Orthorhombic Rb3NbO4 from first principles

Rb3NbO4 was modelled from Tl3NbO4 (Imm2; itself a constructed crystal) by replacing Tl by Rb.

How was it computed?
We optimised the atoms and lattice with plane-wave r2SCAN in our DFT code, keeping the symmetry. We then ran the hybrid HSE06 (VASP) on the result. For comparison we relaxed it with PBEsol (our DFT code).

Computing times, on virtual CPUs of a shared AMD EPYC server
Method | k-points | One run
r2SCAN (our DFT code) | 6×6×6 | 77 s on 1 CPU
PBEsol (our DFT code) | 6×6×6 | 53 s on 1 CPU
r2SCAN (our DFT code, second run) | 6×6×6 | 63 s on 1 CPU
SCAN+rVV10 (VASP) | 6×6×6 | not given
r2SCAN0 (our DFT code) | 3×3×3 | 79 s on 1 CPU
HSE06 (VASP) | 3×3×3 | not given
HSE06+BSE (VASP) | 5×5×5 | not given
One run is the wall time to compute the 8-atom cell from scratch, at fixed geometry with those k-points, plus any analysis of its bands, orbitals and charges, which differs between methods. The time of a method with +BSE in its name includes its semilocal bands and screening, but not the run whose gap it borrows.

A machine-learned potential finds that this structure, once disturbed, distorts and gains at least 30 meV per atom.

What does the calculation predict?
Band gap (eV): r2SCAN gives 3.56, HSE06 gives 4.44, PBEsol gives 3.05
Formation energy (eV/atom): r2SCAN gives −2.306, PBEsol gives −2.149
Volume per atom (Å³): r2SCAN gives 23.73, PBEsol gives 23.67
Harmonic-mean electron mass (m_e): r2SCAN gives 0.587, PBEsol gives 0.580
Long-wavelength refractive index: r2SCAN gives 1.60, PBEsol gives 1.65

In r2SCAN the gap is direct; the valence edge is mainly O p. Local-orbital LDA in the program SIESTA disagrees on the volume per atom, giving 20.97 Å³. Excitons were added by the Bethe-Salpeter equation (HSE06+BSE, in VASP), on r2SCAN bands moved rigidly to the gap of HSE06. In tests, such excitons' binding energies lay 10 to 90% above those of published calculations. The ions are held still. In a polar crystal their screening weakens the real binding, at times severalfold if it is well under 1 eV. The equation's k-mesh and limited bands can put its refractive index 5% off, or 10% near the absorption edge. HSE06's gap is often 1 to 3 eV too narrow in a wide-gap crystal, and about 1 eV in a thin film, which puts the excitons too low by as much, and an index up to 15% too high. In HSE06+BSE, the lowest direct exciton's binding energy is 1.03 eV and the mean refractive index at 589 nm is 1.72. The binding energy counts from the smallest direct gap, and that exciton is dark or weak.

What is known of its stability?
At 0 K, r2SCAN finds it unstable, with imaginary vibration at the zone centre (down to 79i cm⁻¹).

Where are the atoms?
The crystal is orthorhombic (Imm2). Its primitive cell in extended XYZ format, in Å:
8
Lattice="-3.2097 4.3724 3.3812 3.2097 -4.3724 3.3812 3.2097 4.3724 -3.3812" pbc="T T T"
O 1.698 0 1.945
O 1.511 4.372 -1.436
O 0 2.828 0.653
O 0 5.917 0.653
Nb 3.21 0 3.006
Rb 0 0 6.712
Rb 0 2.038 3.206
Rb 3.21 2.334 -0.175